Relaxed point defects in KGeAc3Te3 (R3m)

Each is one defect in a periodic cell, named by the atoms that it adds and removes. Nearby atoms may have rearranged, and its site needn't be the most stable one. Unless it was free, the lattice is the bulk crystal's, which may come from another functional.

Ac in place of one Ge atom (Ac19Ge5K6Te18, charge +7), relaxed in r2SCAN+rVV10:
48
Lattice="4.7426 8.2144 0 11.8565 -4.1072 0 2.3713 -1.3691 -15.847" pbc="T T T"
K 11.803 -1.309 -15.804
K 16.57 -1.329 -15.821
K 14.205 2.749 -15.836
Te 7.453 1.323 -14.082
Te 8.947 -2.477 -13.898
Te 11.973 1.389 -13.583
Te 14.216 -2.919 -13.48
Te 16.811 1.489 -13.371
Te 9.173 5.641 -13.37
Ac 11.073 -3.768 -12.132
Ac 5.417 0.185 -11.991
Ac 7.184 3.551 -11.869
Ac 14.29 -0.05 -11.731
Ac 9.646 0.023 -11.748
Ac 11.692 4.113 -11.732
Ac 2.193 -1.068 -11.318
Ge 11.954 -1.564 -9.94
Ge 7.113 -1.395 -9.874
Ge 4.726 2.617 -9.876
Ge 14.351 2.702 -9.919
Ge 9.462 2.727 -9.836
Ac 11.882 1.31 -8.308
Ac 9.56 -2.809 -8.239
Ac 7.128 1.305 -8.168
Ac 14.234 -2.554 -8.056
Ac 16.43 1.212 -8.133
Ac 9.739 5.325 -8.101
Te 11.876 -4.167 -6.09
Te 4.718 -0.032 -6.088
Te 9.534 -0.03 -6.122
Te 11.959 4.021 -6.052
Te 7.119 4.136 -6.13
Te 14.195 0.037 -5.995
Ac 7.154 -1.358 -4.057
Ac 9.505 2.699 -4.052
Ac 11.789 -1.374 -3.999
Ac 4.78 2.73 -3.986
Ac 7.114 6.834 -4.035
Ac 14.262 2.753 -3.903
Te 9.546 5.46 -2.351
Te 2.32 1.412 -2.309
Te 7.133 1.363 -2.263
Te 9.46 -2.711 -2.188
Te 11.852 1.359 -2.225
Te 4.792 5.448 -2.196
K 4.493 -0.017 -0.256
K 16.583 4.11 -0.047
K 7.383 4.238 -0.048

Ac in place of one Ge atom (Ac19Ge5K6Te18, charge +2, atomic moments summing to 0.4 μB), relaxed in r2SCAN+rVV10:
48
Lattice="4.7426 8.2144 0 11.8565 -4.1072 0 2.3713 -1.3691 -15.847" pbc="T T T"
K 11.847 -1.352 -15.785
K 16.546 -1.332 -15.779
K 14.248 2.715 -15.813
Te 7.306 1.264 -14.025
Te 9.134 -2.588 -13.916
Te 11.933 1.38 -13.637
Te 14.218 -2.895 -13.468
Te 16.699 1.422 -13.532
Te 9.298 5.569 -13.512
Ac 11.244 -3.769 -11.969
Ac 7.208 3.583 -11.854
Ac 5.241 0.171 -11.839
Ac 9.556 0.031 -11.727
Ac 14.276 -0.013 -11.706
Ac 11.758 4.108 -11.717
Ac 6.961 6.858 -11.278
Ge 7.167 -1.394 -9.878
Ge 11.876 -1.402 -9.912
Ge 4.785 2.741 -9.86
Ge 9.531 2.69 -9.857
Ge 14.269 2.756 -9.893
Ac 9.514 -2.746 -8.283
Ac 7.165 1.341 -8.268
Ac 11.907 1.353 -8.299
Ac 9.544 5.447 -8.31
Ac 14.231 -2.642 -8.236
Ac 16.522 1.334 -8.211
Te 11.843 -4.101 -6.075
Te 4.753 -0.012 -6.089
Te 9.524 0.002 -6.091
Te 14.239 -0.016 -6.059
Te 7.118 4.11 -6.097
Te 11.86 4.094 -6.093
Ac 7.115 6.839 -4.151
Ac 7.14 -1.36 -4.117
Ac 11.837 -1.369 -4.096
Ac 4.776 2.726 -4.077
Ac 9.483 2.721 -4.108
Ac 14.239 2.744 -4.067
Te 9.479 -2.73 -2.251
Te 2.339 1.379 -2.318
Te 7.132 1.356 -2.269
Te 11.85 1.37 -2.269
Te 4.776 5.472 -2.27
Te 9.509 5.477 -2.331
K 4.505 -0.06 -0.148
K 16.562 4.114 -0.015
K 7.282 4.211 -0.001

Ac in place of one Ge atom (Ac19Ge5K6Te18, charge +4, atomic moments summing to 0.2 μB), loosely relaxed in r2SCAN+rVV10:
48
Lattice="4.7426 8.2144 0 11.8565 -4.1072 0 2.3713 -1.3691 -15.847" pbc="T T T"
K 11.872 -1.33 -15.817
K 9.645 2.774 -15.8
K 7.126 6.826 -15.82
K 16.541 -1.31 -15.721
Te 8.904 -2.41 -14.13
Te 7.213 1.374 -13.834
Te 12.01 1.314 -13.573
Te 9.34 5.522 -13.529
Te 14.142 -2.999 -13.415
Te 16.781 1.539 -13.4
Ac 10.981 -3.708 -12.401
Ac 9.545 0.037 -11.781
Ac 5.132 0.051 -11.808
Ac 11.756 4.099 -11.785
Ac 14.374 -0.109 -11.709
Ac 7.218 3.779 -11.741
Ac 13.417 -4.911 -10.704
Ge 12.035 -1.675 -9.971
Ge 14.542 2.7 -9.973
Ge 7.242 -1.433 -9.903
Ge 9.596 2.678 -9.872
Ge 4.812 2.644 -9.823
Ac 11.992 1.297 -8.411
Ac 9.606 -2.83 -8.31
Ac 9.603 5.437 -8.316
Ac 7.218 1.286 -8.242
Ac 4.694 5.318 -8.065
Ac 14.324 -2.586 -8.016
Te 4.802 -0.03 -6.056
Te 9.575 -0.022 -6.14
Te 11.925 4.042 -6.126
Te 7.18 4.079 -6.083
Te 11.875 -4.135 -6.046
Te 14.237 0.023 -5.982
Ac 7.168 -1.398 -4.091
Ac 11.804 -1.373 -4.064
Ac 9.545 2.715 -4.086
Ac 7.136 6.826 -4.078
Ac 4.816 2.724 -4.003
Ac 14.266 2.761 -3.993
Te 2.305 1.424 -2.364
Te 7.173 1.333 -2.278
Te 9.526 5.468 -2.32
Te 9.488 -2.732 -2.198
Te 11.885 1.352 -2.242
Te 4.787 5.46 -2.224
K 4.33 0.098 -0.199
K 11.82 4.078 -0.012

Ac in place of one Ge atom (Ac19Ge5K6Te18, charge +6, atomic moments summing to 0.2 μB), relaxed in r2SCAN+rVV10:
48
Lattice="4.7426 8.2144 0 11.8565 -4.1072 0 2.3713 -1.3691 -15.847" pbc="T T T"
K 11.816 -1.315 -15.795
K 16.561 -1.325 -15.807
K 14.215 2.75 -15.831
Te 7.434 1.333 -14.063
Te 8.959 -2.482 -13.904
Te 11.979 1.392 -13.585
Te 14.221 -2.903 -13.493
Te 16.792 1.48 -13.379
Te 9.175 5.639 -13.356
Ac 11.071 -3.768 -12.118
Ac 5.405 0.189 -11.966
Ac 7.185 3.555 -11.836
Ac 14.291 -0.061 -11.707
Ac 9.648 0.026 -11.737
Ac 11.698 4.114 -11.719
Ac 2.171 -1.074 -11.299
Ge 11.948 -1.56 -9.934
Ge 7.13 -1.389 -9.876
Ge 4.734 2.611 -9.863
Ge 14.352 2.705 -9.908
Ge 9.48 2.717 -9.836
Ac 11.909 1.308 -8.319
Ac 9.545 -2.809 -8.242
Ac 16.498 1.247 -8.169
Ac 7.145 1.3 -8.174
Ac 9.651 5.382 -8.169
Ac 14.238 -2.635 -8.089
Te 11.86 -4.155 -6.065
Te 4.737 -0.024 -6.067
Te 9.541 -0.024 -6.11
Te 11.918 4.044 -6.072
Te 7.122 4.114 -6.1
Te 14.22 0.011 -6.024
Ac 7.155 -1.364 -4.067
Ac 9.505 2.706 -4.06
Ac 11.807 -1.37 -4.017
Ac 4.777 2.731 -3.995
Ac 7.112 6.833 -4.046
Ac 14.245 2.742 -3.948
Te 2.319 1.407 -2.302
Te 7.135 1.36 -2.262
Te 9.541 5.466 -2.343
Te 9.468 -2.721 -2.207
Te 11.851 1.36 -2.226
Te 4.782 5.456 -2.206
K 4.497 -0.008 -0.245
K 16.575 4.109 -0.032
K 7.376 4.228 -0.039

Ac in place of one K atom (Ac19Ge6K5Te18, charge +2), loosely relaxed in r2SCAN+rVV10:
48
Lattice="4.7426 8.2144 0 11.8565 -4.1072 0 2.3713 -1.3691 -15.847" pbc="T T T"
K 7.187 -1.358 -15.803
K 11.805 -1.31 -15.811
K 4.757 2.725 -15.835
K 9.517 2.673 -15.806
K 14.152 2.758 -15.819
Ac 7.105 6.847 -15.724
Te 14.224 -2.814 -13.821
Te 16.661 1.402 -13.82
Te 9.41 5.52 -13.821
Te 9.48 -2.745 -13.683
Te 7.101 1.382 -13.694
Te 11.875 1.374 -13.675
Ac 9.484 0.005 -11.786
Ac 14.214 0.009 -11.755
Ac 11.87 4.105 -11.766
Ac 11.832 -4.087 -11.741
Ac 4.774 0.013 -11.737
Ac 7.121 4.08 -11.733
Ge 7.099 -1.376 -9.913
Ge 11.879 -1.374 -9.928
Ge 4.726 2.747 -9.948
Ge 14.234 2.723 -9.941
Ge 9.483 2.752 -9.9
Ge 7.106 6.849 -9.925
Ac 9.495 -2.743 -8.378
Ac 14.234 -2.738 -8.359
Ac 7.113 1.37 -8.358
Ac 11.87 1.368 -8.372
Ac 16.598 1.371 -8.367
Ac 9.481 5.488 -8.347
Te 11.849 -4.107 -6.082
Te 9.476 -0.016 -6.095
Te 14.246 -0.006 -6.063
Te 7.059 4.096 -6.062
Te 11.869 4.119 -6.092
Te 4.749 0.033 -6.048
Ac 7.127 6.838 -4.153
Ac 7.111 -1.371 -4.11
Ac 11.853 -1.351 -4.147
Ac 4.733 2.739 -4.071
Ac 9.488 2.741 -4.144
Ac 14.21 2.736 -4.138
Te 7.118 1.37 -2.304
Te 11.853 1.368 -2.307
Te 9.479 5.477 -2.312
Te 9.541 -2.761 -2.212
Te 2.307 1.33 -2.214
Te 4.746 5.543 -2.206
